Relaxed point defects in K5Hf4Cu3O12 (P-62m)

Each is one defect in a periodic cell, named by the atoms that it adds and removes. Nearby atoms may have rearranged, and its site needn't be the most stable one. Unless it was free, the lattice is the bulk crystal's, which may come from another functional.

Hf in place of one O atom (Cu9Hf13K15O35, charge -4), loosely relaxed in r2SCAN:
72
Lattice="8.6871 5.0155 0 0 10.031 0 0 0 12.1499" pbc="T T T"
K 4.671 5.021 0.037
K 7.797 6.614 0.013
K 1.795 10.072 0.056
O 1.221 2.006 1.738
O 7.077 12.012 1.75
O 6.547 4.999 1.803
O 0.878 5.069 1.808
O 4.108 6.91 1.773
O 1.29 8.101 1.788
O 6.986 8.376 1.834
O 4.091 3.234 2.007
Hf 0.151 3.376 2.845
Hf 0.127 6.788 2.899
Hf 5.786 6.773 3.034
Hf 3.102 8.289 3.02
Hf 5.949 13.408 3.007
Hf 3.08 11.784 3.054
K 0.143 0.092 3.414
Hf 6.158 9.849 3.41
O 5.068 11.466 3.592
K 2.944 5.047 3.854
O 2.675 10.022 3.922
O 8.137 10.083 3.867
O 1.575 2.782 4.131
O 7.48 7.315 4.053
O 7.59 12.942 4.103
O 5.688 5.038 4.156
O 1.625 7.261 4.191
O 4.262 7.221 4.366
Cu 4.129 3.037 5.659
Cu 1.639 2.583 6.009
Cu 5.618 4.968 6.03
Cu 7.806 6.523 5.99
Cu 1.521 7.5 6.02
Cu 7.068 9.561 5.953
Cu 7.835 13.693 6.016
Cu 4.544 7.412 6.141
K 4.05 10.272 6.076
Cu 1.051 10.092 6.352
O 8.207 9.985 7.822
O 1.594 2.768 7.899
K 2.855 5.004 7.854
O 5.42 5.003 7.921
O 7.387 7.135 7.948
O 1.589 7.229 7.863
O 4.46 7.806 7.94
O 7.392 12.897 7.876
O 2.371 10.015 8.011
O 4.505 12.108 8.003
K 5.76 9.971 8.618
K 8.586 5 8.846
Hf 8.649 8.354 9.021
Hf 8.627 11.655 8.953
Hf 5.734 13.325 9.042
Hf 5.767 6.662 9.135
Hf 2.83 8.347 9.144
Hf 2.86 1.672 9.151
O 0.649 5.016 10.122
O 1.098 8.028 10.215
O 6.898 8.094 10.236
O 6.899 11.96 10.187
O 1.091 1.978 10.269
O 3.978 3.095 10.26
O 6.37 5.019 10.273
O 4.011 6.995 10.267
O 3.53 10.021 10.264
K 7.859 13.568 12.03
K 2.079 3.545 12.06
K 2.091 6.542 12.076
K 4.971 8.539 12.12
K 7.662 10.106 12.058
K 4.99 11.682 12.148

Hf in place of one O atom (Cu9Hf13K15O35, charge +3, atomic moments summing to 0.7 μB), loosely relaxed in r2SCAN:
72
Lattice="8.6871 5.0155 0 0 10.031 0 0 0 12.1499" pbc="T T T"
K 1.982 6.533 0.061
K 1.877 10.044 0.202
O 0.374 5.11 1.811
O 6.908 7.99 1.783
O 6.918 12.221 1.817
O 1.126 2.054 1.901
O 4.058 3.123 1.917
O 6.443 5.112 1.922
O 4.012 7.102 2.018
O 1.148 8.115 2.049
K 5.699 10.099 2.313
Hf 5.834 3.501 2.998
Hf 5.834 6.717 3.004
Hf 8.565 8.506 2.97
O 3.157 10.119 3.023
Hf 8.539 11.712 2.99
Hf 2.724 2.21 3.066
Hf 2.736 7.989 3.238
K 0.235 10.136 3.906
O 1.567 3.35 4.104
O 7.756 10.107 4.071
O 5.268 5.106 4.224
O 1.566 6.758 4.25
O 7.435 7.213 4.169
O 4.724 12.059 4.226
O 7.442 13.04 4.196
O 4.71 8.273 4.286
Hf 4.123 10.192 4.822
K 2.748 4.831 5.651
Cu 7.962 10.104 5.919
Cu 5.639 5.06 6.031
Cu 1.311 7.259 6.042
Cu 7.322 7.272 5.983
Cu 7.392 12.857 6.019
Cu 2.222 1.75 6.073
Cu 4.642 7.835 6.126
Cu 4.796 12.41 6.11
Cu 2.386 9.38 6.269
O 1.694 2.718 7.741
O 8.339 10.021 7.72
O 5.507 4.986 7.846
O 7.37 7.23 7.79
O 7.384 12.783 7.834
O 1.602 7.248 7.858
O 4.46 7.739 7.921
O 4.533 12.219 7.893
O 2.521 9.96 8.075
K 8.643 5 8.156
K 5.785 9.981 8.359
K 2.94 5.012 8.589
Hf 0.051 3.299 8.911
Hf 8.685 11.665 9.036
Hf 5.823 6.659 9.104
Hf 2.881 11.667 9.142
Hf 5.817 13.36 9.102
Hf 2.874 8.326 9.236
O 0.651 4.963 10.048
O 1.135 1.958 10.146
O 6.976 8.036 10.118
O 4.032 3.064 10.193
O 6.426 4.995 10.2
O 4.059 6.916 10.25
O 1.131 7.977 10.243
O 6.944 11.98 10.177
O 3.558 9.995 10.355
K 7.575 9.992 11.861
K 1.951 3.541 12.015
K 7.888 6.528 12.038
K 5.004 8.384 11.995
K 4.984 11.69 11.989
K 7.884 13.581 12.023
K 4.667 5.024 12.122

Hf in place of one O atom (Cu9Hf13K15O35, charge +1, atomic moments summing to 0.6 μB), loosely relaxed in r2SCAN:
72
Lattice="8.6871 5.0155 0 0 10.031 0 0 0 12.1499" pbc="T T T"
K 1.984 6.543 0.094
K 1.918 10.05 0.291
O 0.351 5.126 1.751
O 6.894 8.002 1.758
O 6.925 12.234 1.798
O 1.115 2.036 1.934
O 4.071 3.121 1.895
O 6.44 5.128 1.907
O 4.008 7.1 2.005
O 1.145 8.136 2.056
K 5.701 10.114 2.337
Hf 8.581 8.524 2.944
Hf 5.84 3.502 2.991
Hf 5.824 6.74 3.009
O 3.149 10.127 2.955
Hf 8.562 11.72 2.985
Hf 2.741 2.237 3.116
Hf 2.747 8.009 3.28
K 0.253 10.147 3.921
O 1.617 3.542 3.977
O 7.778 10.117 4.037
O 5.285 5.112 4.225
O 1.584 6.703 4.201
O 7.458 7.231 4.15
O 4.73 8.26 4.223
O 4.765 12.081 4.165
O 7.46 13.045 4.185
Hf 4.152 10.221 4.826
K 2.711 4.86 5.715
Cu 7.883 10.115 5.917
Cu 2.275 1.791 6.016
Cu 5.632 5.051 6.036
Cu 1.331 7.316 6.015
Cu 7.302 7.301 5.971
Cu 7.4 12.814 6.015
Cu 4.623 7.872 6.118
Cu 4.82 12.417 6.108
Cu 2.413 9.385 6.242
O 8.317 9.995 7.739
O 1.676 2.697 7.77
O 7.361 7.222 7.795
O 7.387 12.77 7.85
O 5.522 4.971 7.86
O 1.62 7.156 7.888
O 4.45 7.69 7.947
O 4.502 12.255 7.931
K 8.64 4.996 8.042
O 2.508 9.939 8.087
K 5.746 9.975 8.287
K 2.952 4.967 8.625
Hf 0.041 3.283 8.919
Hf 0.001 6.623 9.027
Hf 5.814 6.65 9.113
Hf 5.812 13.338 9.121
Hf 2.86 8.294 9.225
Hf 2.869 11.645 9.152
O 0.648 4.942 10.07
O 6.961 8.022 10.135
O 1.127 1.946 10.176
O 4.023 3.05 10.242
O 6.412 4.981 10.221
O 6.933 11.963 10.193
O 4.046 6.894 10.282
O 1.12 7.959 10.252
O 3.554 9.978 10.369
K 7.543 9.985 11.852
K 4.983 8.382 12.011
K 4.978 11.671 12.017
K 7.901 13.583 12.019
K 1.948 3.53 12.052
K 4.658 5.022 12.148
K 7.888 6.517 12.059

Hf in place of one O atom (Cu9Hf13K15O35, charge +5, atomic moments summing to 0.5 μB), loosely relaxed in r2SCAN:
72
Lattice="8.6871 5.0155 0 0 10.031 0 0 0 12.1499" pbc="T T T"
O 1.111 1.976 1.91
O 6.396 5.016 1.878
O 1.11 8.06 1.908
O 6.703 8.45 2.008
O 6.699 11.615 2.006
O 3.97 3.094 2.089
O 0.636 5.016 2.073
O 3.971 6.937 2.088
Hf 5.785 3.391 3
Hf 5.781 6.635 3.003
Hf 8.67 8.324 2.959
Hf 8.669 11.738 2.964
Hf 2.785 1.801 3.102
Hf 2.782 8.233 3.099
Hf 5.918 10.026 3.221
K 2.885 5.015 4.037
O 2.54 10.031 4.002
O 7.415 7.172 4.112
O 4.812 8.427 4.065
O 4.816 11.638 4.067
O 7.418 12.896 4.111
O 1.561 2.898 4.226
O 5.395 5.014 4.193
O 1.564 7.13 4.223
O 7.691 10.043 4.152
K 0.011 10.034 4.35
Cu 4.419 7.774 5.859
Cu 2.68 10.031 5.909
Cu 8.521 10.048 5.925
Cu 4.419 12.286 5.861
Cu 1.569 2.796 6.036
Cu 5.473 5.018 6.012
Cu 1.566 7.232 6.037
Cu 7.35 7.271 5.958
Cu 7.358 12.787 5.957
K 5.851 10.03 6.535
O 4.498 7.823 7.721
O 2.624 10.031 7.735
O 4.502 12.235 7.724
O 1.58 2.769 7.819
O 5.476 5.015 7.8
O 1.579 7.26 7.82
O 7.359 7.299 7.77
O 8.338 10.032 7.778
O 7.358 12.759 7.769
K 2.884 5.015 8.114
K 8.677 5.014 8.107
Hf 2.871 1.669 9.012
Hf 5.782 3.354 9.009
Hf 5.781 6.676 9.008
Hf 8.677 8.348 9.043
Hf 2.871 8.361 9.011
Hf 8.676 11.713 9.044
K 5.768 10.03 9.235
O 1.125 1.967 10.137
O 4.028 3.023 10.092
O 0.585 5.016 10.132
O 6.391 5.016 10.124
O 4.027 7.008 10.093
O 1.124 8.066 10.136
O 6.942 7.999 10.182
O 3.42 10.032 10.173
O 6.942 12.064 10.185
K 2.004 3.494 12.003
K 4.627 5.016 11.988
K 2.004 6.541 12.004
K 7.785 6.526 12.018
K 4.852 8.402 12.032
K 1.699 10.032 12.006
K 7.609 10.033 12.041
K 4.851 11.66 12.032
K 7.786 13.534 12.023

Hf in place of one O atom (Cu9Hf13K15O35, charge -1, atomic moments summing to 0.5 μB), loosely relaxed in r2SCAN:
72
Lattice="8.6871 5.0155 0 0 10.031 0 0 0 12.1499" pbc="T T T"
K 7.779 6.558 0.033
K 7.775 13.511 0.021
O 0.537 5.016 1.841
O 4.013 6.987 1.844
O 6.788 8.236 1.849
O 6.798 11.849 1.842
O 1.088 2 1.881
O 3.963 3.128 1.862
O 6.391 5.034 1.88
O 1.113 8.031 1.892
Hf 5.892 10.031 2.108
Hf 2.934 1.711 3.02
Hf 5.687 3.322 3.021
Hf 0.014 3.383 3.043
Hf 0.005 6.645 3.04
Hf 5.712 6.674 3.019
Hf 2.93 8.328 3.022
K 8.665 5.012 3.914
K 2.859 5.028 4.08
O 1.569 2.715 4.218
O 5.491 4.993 4.201
O 1.552 7.332 4.222
O 7.348 7.282 4.166
O 2.584 10.031 4.157
O 7.342 12.761 4.176
O 0.049 5.02 4.324
O 4.338 7.51 4.319
O 4.4 12.415 4.317
K 5.638 10.161 5.264
Cu 5.431 4.98 6.046
Cu 1.547 7.321 6.047
Cu 7.377 7.267 6.023
Cu 2.513 10.015 6.015
Cu 7.396 12.809 6.022
Cu 1.613 2.781 6.053
Cu 4.338 7.497 6.127
Cu 8.684 10.018 6.128
Cu 4.186 2.724 6.154
O 1.558 2.713 7.9
O 5.536 5.008 7.894
O 1.572 7.28 7.885
O 7.372 7.267 7.871
O 4.504 7.809 7.915
O 2.571 10.015 7.858
O 8.33 10.023 7.916
O 4.541 12.169 7.928
O 7.39 12.796 7.859
K 8.663 5.023 7.999
K 2.882 5.013 8.177
K 5.797 9.994 8.433
Hf 2.878 1.665 9.092
Hf 0.007 3.311 9.114
Hf 5.78 3.341 9.09
Hf 0.003 6.698 9.1
Hf 5.793 6.653 9.115
Hf 2.862 8.347 9.102
O 3.956 3.153 10.134
O 0.718 5.01 10.141
O 3.967 6.885 10.144
O 1.12 8.064 10.238
O 6.922 8.05 10.216
O 3.5 10.021 10.199
O 6.921 11.999 10.201
O 1.122 1.951 10.252
O 6.41 5.009 10.251
K 4.822 8.382 11.926
K 7.666 10.04 11.896
K 4.805 11.704 11.953
K 1.994 3.506 12.144
K 4.62 5.021 12.13
K 2.008 6.525 12.148
K 1.727 10.03 12.145

Hf in place of one K atom (Cu9Hf13K14O36, charge +3), loosely relaxed in r2SCAN:
72
Lattice="8.6871 5.0155 0 0 10.031 0 0 0 12.1499" pbc="T T T"
O 4.019 3.05 1.945
O 0.613 5.017 1.947
O 4.016 6.979 1.947
O 0.918 1.617 2.069
O 6.807 5.019 2.072
O 6.887 8.11 2.149
O 0.92 8.416 2.072
O 3.559 10.03 2.141
O 6.89 11.955 2.142
Hf 2.907 1.703 3.071
Hf 5.736 3.335 3.073
Hf 0.004 3.382 3.073
Hf 0 6.647 3.077
Hf 5.735 6.697 3.075
Hf 2.911 8.33 3.076
Hf 8.671 5.016 3.242
K 5.779 10.034 4.122
O 1.645 2.87 4.189
O 5.36 5.016 4.188
O 7.726 6.66 4.159
O 1.644 7.163 4.187
O 1.886 10.031 4.155
O 7.724 13.4 4.156
O 4.518 7.851 4.274
O 8.305 10.031 4.277
O 4.514 12.218 4.273
K 2.884 5.018 4.656
Cu 1.516 2.654 6.036
Cu 5.607 5.019 6.036
Cu 7.521 7.011 6.008
Cu 1.518 7.378 6.036
Cu 2.272 10.034 6.009
Cu 7.517 13.051 6.005
Cu 4.451 7.743 6.095
Cu 8.417 10.035 6.1
Cu 4.454 12.318 6.095
O 7.363 7.275 7.828
O 2.585 10.03 7.827
O 7.363 12.785 7.824
O 1.558 2.732 7.857
O 5.51 5.015 7.857
O 1.561 7.293 7.857
O 4.457 7.756 7.891
O 8.392 10.031 7.896
O 4.46 12.299 7.891
K 5.769 10.029 8.06
K 2.878 5.014 8.194
K 8.667 5.014 8.259
Hf 2.873 1.67 9.103
Hf 5.774 3.342 9.1
Hf 5.773 6.687 9.102
Hf 2.873 8.359 9.102
Hf 8.67 8.356 9.104
Hf 8.669 11.705 9.103
O 1.116 1.965 10.231
O 4.011 3.05 10.228
O 0.605 5.016 10.231
O 6.395 5.015 10.226
O 4.01 6.981 10.232
O 1.115 8.066 10.228
O 6.907 8.065 10.195
O 3.504 10.03 10.195
O 6.907 11.996 10.197
K 1.992 3.48 12.108
K 4.647 5.015 12.103
K 1.991 6.549 12.104
K 7.771 6.571 12.071
K 4.903 8.519 12.1
K 1.781 10.032 12.069
K 7.519 10.031 12.106
K 4.903 11.545 12.1
K 7.771 13.495 12.069

Hf in place of one K atom (Cu9Hf13K14O36, charge +2, atomic moments summing to 0.7 μB), loosely relaxed in r2SCAN:
72
Lattice="8.6871 5.0155 0 0 10.031 0 0 0 12.1499" pbc="T T T"
K 7.788 6.548 0
K 1.753 10.032 -0.001
O 1.168 2.051 1.847
O 1.169 7.977 1.85
O 4.006 3.057 1.889
O 0.621 5.014 1.89
O 6.302 5.016 1.85
O 4.008 6.973 1.893
O 6.902 8.077 2.116
O 3.52 10.029 2.104
O 6.905 11.987 2.088
Hf 2.863 1.744 2.972
Hf 0.058 3.366 2.975
Hf 5.719 3.389 2.968
Hf 5.721 6.637 2.976
Hf 0.048 6.662 2.971
Hf 2.864 8.294 2.977
K 5.775 10.025 3.988
O 1.607 2.807 4.239
O 5.457 5.012 4.247
O 7.689 6.724 4.177
O 4.479 7.792 4.233
O 1.972 10.039 4.177
O 8.354 10.034 4.231
O 4.491 12.259 4.226
O 7.659 13.302 4.171
O 1.577 7.267 4.253
Hf 8.67 15.026 4.442
K 2.882 5.038 4.471
Cu 4.452 12.327 6.048
Cu 1.516 2.647 6.069
Cu 5.627 5.018 6.08
Cu 7.501 7.045 6.053
Cu 1.497 7.411 6.086
Cu 4.438 7.736 6.054
Cu 2.335 10.042 6.055
Cu 8.433 10.043 6.052
Cu 7.481 13.004 6.054
O 1.565 2.737 7.884
O 5.501 5.015 7.892
O 1.565 7.289 7.898
O 7.359 7.283 7.865
O 4.457 7.753 7.867
O 2.603 10.03 7.867
O 8.403 10.032 7.867
O 4.461 12.306 7.865
O 7.356 12.773 7.866
K 5.774 10.029 7.993
K 2.877 5.015 8.096
K 8.67 5.011 8.343
Hf 2.882 1.671 9.123
Hf 5.774 3.338 9.125
Hf 5.773 6.691 9.124
Hf 2.883 8.36 9.128
Hf 8.669 8.36 9.121
Hf 8.664 11.7 9.128
O 1.119 1.967 10.23
O 4.021 3.039 10.221
O 0.594 5.015 10.222
O 6.396 5.016 10.231
O 4.02 6.991 10.225
O 1.12 8.061 10.235
O 6.914 8.059 10.224
O 3.5 10.032 10.228
O 6.91 11.999 10.233
K 2.024 3.531 12.069
K 4.592 5.016 12.076
K 2.027 6.495 12.073
K 4.904 8.517 12.113
K 7.521 10.031 12.114
K 4.904 11.545 12.114
K 7.79 13.521 12.145

Hf in place of one Cu atom (Cu8Hf13K15O36, charge +3), loosely relaxed in r2SCAN:
72
Lattice="8.6871 5.0155 0 0 10.031 0 0 0 12.1499" pbc="T T T"
K 4.627 5.042 0.003
K 1.993 6.536 0.007
K 7.826 6.561 0.007
K 7.517 10.063 0.018
K 7.833 13.583 -0.001
O 1.162 2.001 1.938
O 4.023 3.068 1.944
O 0.617 5.079 1.923
O 6.409 5.088 1.927
O 6.93 8.091 1.925
O 6.956 12.043 1.928
O 4.059 7.051 2.024
O 1.163 8.089 1.968
O 3.503 10.08 1.996
Hf 0.027 3.386 2.982
Hf 5.788 3.378 3.009
Hf 5.839 6.703 3.014
Hf 2.901 8.427 2.968
Hf 8.668 11.756 3.021
Hf 2.913 1.734 3.078
K 5.848 10.059 4.043
K 0.023 0.069 4.106
K 2.862 5.088 4.11
O 1.592 2.79 4.264
O 5.494 5.049 4.26
O 7.385 7.354 4.268
O 8.473 10.086 4.278
O 4.523 12.314 4.264
O 7.377 12.834 4.271
O 1.639 7.49 4.43
O 4.332 7.916 4.501
O 2.682 9.994 4.508
Hf 2.94 8.672 6.028
Cu 1.527 2.795 6.07
Cu 5.552 4.822 6.072
Cu 0.876 7.084 6.094
Cu 5.171 7.13 6.056
Cu 7.521 7.406 6.078
Cu 8.456 9.945 6.093
Cu 4.526 12.368 6.074
Cu 7.221 12.797 6.088
O 4.264 7.88 7.589
O 2.617 9.936 7.592
O 1.564 7.398 7.796
O 1.563 2.765 7.876
O 5.478 5.013 7.887
O 7.362 7.321 7.885
O 8.428 10.055 7.906
O 4.504 12.272 7.88
O 7.348 12.793 7.906
K 2.846 5.055 8.049
K 8.677 5.046 8.058
K 5.811 10.012 8.116
Hf 2.884 1.701 9.052
Hf 5.762 3.345 9.147
Hf 5.812 6.667 9.127
Hf 0.004 3.359 9.173
Hf 2.854 8.382 9.155
Hf 8.651 11.722 9.163
O 4.033 7.02 10.094
O 3.481 10.049 10.106
O 1.14 1.97 10.207
O 3.985 3.038 10.191
O 0.596 5.043 10.25
O 6.391 5.066 10.221
O 1.138 8.071 10.217
O 6.907 8.056 10.223
O 6.923 12.03 10.252
K 2.025 3.503 12.131
K 4.92 8.503 12.114
K 1.778 10.105 12.132
K 4.886 11.564 12.145

Hf in place of one Cu atom (Cu8Hf13K15O36, charge +2, atomic moments summing to 0.7 μB), loosely relaxed in r2SCAN:
72
Lattice="8.6871 5.0155 0 0 10.031 0 0 0 12.1499" pbc="T T T"
K 2.006 3.509 0.001
K 1.986 6.514 0
K 7.8 6.562 -0.001
K 4.887 8.501 0.002
K 7.486 10.053 -0.001
K 4.875 11.563 -0.001
K 7.806 13.587 0.003
O 1.132 1.982 1.922
O 3.993 3.061 1.935
O 0.581 5.033 1.888
O 6.379 5.078 1.931
O 1.126 8.081 1.898
O 6.891 8.074 1.926
O 6.902 12.036 1.895
O 4.008 7.012 2.014
O 3.472 10.047 1.977
Hf 2.884 1.709 3.043
Hf 5.77 3.36 3.003
Hf 5.791 6.699 3.03
Hf 2.842 8.373 2.977
Hf 8.685 8.375 2.988
Hf 8.658 11.717 2.991
K 5.859 10.069 3.871
K 2.85 5.029 4.134
K 8.683 5.035 4.176
O 8.438 10.052 4.248
O 7.351 12.786 4.247
O 1.562 2.747 4.261
O 5.479 5.028 4.265
O 1.543 7.317 4.254
O 7.364 7.315 4.259
O 4.493 12.289 4.25
O 2.63 10.01 4.433
O 4.37 7.926 4.451
Cu 1.499 2.77 6.074
Cu 5.56 4.826 6.074
Cu 5.077 7.131 6.075
Cu 1.377 7.289 6.075
Cu 7.477 7.417 6.074
Hf 3.408 9.175 6.075
Cu 8.454 10.056 6.074
Cu 4.538 12.25 6.074
Cu 7.313 12.714 6.075
O 4.372 7.93 7.699
O 2.632 10.013 7.715
O 1.567 2.751 7.887
O 5.484 5.032 7.882
O 1.547 7.32 7.896
O 7.367 7.319 7.889
O 8.442 10.056 7.901
O 4.497 12.292 7.897
O 7.355 12.789 7.902
K 0 0.023 7.97
K 2.855 5.032 8.015
K 5.861 10.072 8.275
Hf 2.887 1.712 9.105
Hf 5.774 3.363 9.145
Hf 5.795 6.7 9.12
Hf 0.002 3.363 9.16
Hf 2.844 8.376 9.173
Hf 8.662 11.72 9.159
O 4.011 7.014 10.135
O 1.135 1.984 10.226
O 3.996 3.063 10.213
O 6.383 5.081 10.218
O 6.895 8.077 10.222
O 3.475 10.05 10.171
O 0.583 5.037 10.261
O 1.13 8.083 10.253
O 6.905 12.04 10.255
K 4.619 5.038 12.148
K 1.735 10.088 12.148

One K vacancy (Cu21Hf28K34O84, charge -1), loosely relaxed in r2SCAN:
167
Lattice="5.7914 0 -12.1499 2.8957 15.0465 0 14.4785 5.0155 0" pbc="T T T"
K 13.617 3.515 -12.144
K 10.422 5.01 -12.142
K 10.712 8.548 -12.148
K 16.512 11.531 -12.148
K 13.494 16.521 -12.144
O 18.03 5.014 -10.263
O 15.633 6.984 -10.273
O 18.549 8.047 -10.265
O 12.727 8.054 -10.264
O 15.112 10.032 -10.268
O 18.523 12.002 -10.255
O 15.616 13.076 -10.265
O 17.997 15.047 -10.278
O 15.611 17.022 -10.26
O 21.443 17.028 -10.264
O 18.523 18.095 -10.271
O 6.941 2.01 -10.189
O 9.821 3.054 -10.231
O 6.42 5.025 -10.231
O 12.204 5.016 -10.247
O 9.834 6.989 -10.246
O 6.942 8.062 -10.241
O 9.316 10.022 -10.227
O 12.717 11.996 -10.245
O 9.835 13.038 -10.192
O 12.25 15.049 -10.179
Hf 11.591 6.686 -9.152
Hf 17.401 6.685 -9.183
Hf 14.492 8.36 -9.179
Hf 14.475 11.706 -9.168
Hf 11.577 13.39 -9.15
Hf 17.375 13.379 -9.172
Hf 17.379 16.718 -9.179
Hf 20.295 18.39 -9.182
Hf 8.681 1.66 -9.144
Hf 5.803 3.35 -9.121
Hf 11.579 3.34 -9.15
Hf 5.801 6.692 -9.143
Hf 8.698 8.353 -9.136
Hf 8.7 11.698 -9.121
K 8.7 5.013 -8.001
K 14.491 5.013 -8.031
K 5.802 10.031 -8.01
K 11.591 10.03 -8.018
K 17.382 10.033 -8.014
K 8.68 15.047 -8.021
K 14.48 15.047 -8.03
O 4.471 2.284 -7.895
O 10.273 2.28 -7.886
O 7.378 2.749 -7.86
O 5.53 5.034 -7.879
O 11.332 5.016 -7.896
O 17.117 5.014 -7.934
O 7.378 7.292 -7.886
O 13.183 7.292 -7.926
O 10.28 7.745 -7.888
O 16.073 7.757 -7.941
O 8.431 10.015 -7.877
O 14.217 10.028 -7.931
O 10.277 12.3 -7.863
O 16.067 12.306 -7.927
O 7.367 12.763 -7.895
O 13.172 12.768 -7.904
O 18.954 12.781 -7.914
O 11.294 15.046 -7.873
O 17.109 15.049 -7.931
O 18.966 17.319 -7.941
O 16.074 17.784 -7.924
Cu 4.447 2.328 -6.064
Cu 11.384 5.015 -6.063
Cu 17.15 5.012 -6.106
Cu 7.352 7.335 -6.053
Cu 13.153 7.343 -6.099
Cu 4.458 7.708 -6.085
Cu 10.252 7.699 -6.055
Cu 16.042 7.713 -6.113
Cu 14.268 10.038 -6.105
Cu 16.036 12.349 -6.101
Cu 7.349 12.717 -6.064
Cu 13.133 12.731 -6.074
Cu 17.17 15.043 -6.105
Cu 13.142 17.364 -6.053
Cu 18.945 17.364 -6.113
Cu 16.033 17.735 -6.098
Cu 7.355 2.702 -6.038
Cu 5.58 5.022 -6.048
Cu 8.481 10.027 -6.046
Cu 10.258 12.346 -6.041
Cu 11.358 15.049 -6.045
O 13.162 7.3 -4.268
O 4.491 7.747 -4.253
O 16.067 7.76 -4.291
O 14.218 10.05 -4.274
O 4.486 12.302 -4.291
O 16.065 12.308 -4.268
O 5.505 15.046 -4.277
O 17.12 15.03 -4.275
O 16.053 17.776 -4.267
O 4.484 2.28 -4.237
O 7.382 2.745 -4.213
O 5.529 5.014 -4.222
O 11.329 5.013 -4.236
O 7.385 7.287 -4.225
O 10.279 7.752 -4.226
O 8.427 10.029 -4.22
O 10.277 12.302 -4.216
O 7.383 12.767 -4.237
O 13.16 12.782 -4.243
O 11.314 15.05 -4.217
K 14.488 15.048 -4.156
O 13.169 17.319 -4.223
K 8.703 5.014 -4.121
K 14.473 5.014 -4.126
K 5.799 10.033 -4.13
K 11.591 10.028 -4.14
K 17.38 10.027 -4.138
K 8.686 15.048 -4.125
Hf 2.889 1.657 -2.999
Hf 5.787 3.34 -2.977
Hf 5.798 6.687 -2.985
Hf 11.61 6.684 -2.983
Hf 8.7 8.358 -2.979
Hf 14.491 8.365 -3.034
Hf 8.686 11.705 -2.977
Hf 14.486 11.71 -3.013
Hf 5.786 13.39 -2.999
Hf 11.585 13.379 -2.978
Hf 17.383 13.37 -3.014
Hf 11.587 16.719 -2.973
Hf 17.386 16.715 -3.034
Hf 14.501 18.389 -2.983
O 15.624 7.025 -1.961
O 4.041 13.039 -1.961
O 6.459 15.047 -1.967
O 4.026 3.052 -1.901
O 6.416 5.018 -1.884
O 12.237 5.014 -1.903
O 4.04 6.991 -1.898
O 9.844 6.981 -1.891
O 12.756 8.045 -1.898
O 6.94 8.056 -1.886
O 3.523 10.025 -1.926
O 9.322 10.028 -1.884
O 15.106 10.04 -1.925
O 6.925 11.994 -1.901
O 12.731 12.001 -1.898
O 9.825 13.076 -1.88
O 15.626 13.078 -1.913
O 12.205 15.048 -1.872
O 9.824 17.019 -1.878
O 15.649 17.03 -1.897
O 12.733 18.097 -1.89
K 2.033 3.433 0
K 10.479 5.013 -0.006
K 2.024 6.508 -0.003
K 7.84 6.512 0.001
K 13.864 6.463 -0.002
K 10.766 8.51 -0.007
K 7.529 10.038 -0.001
K 13.351 10.015 -0.003
K 4.931 11.616 -0.001
K 13.623 13.547 -0.002
K 7.704 13.581 0
K 10.38 15.051 0
K 16.249 15.062 -0.002
K 13.653 16.566 -0.005
K 16.759 18.611 -0.003
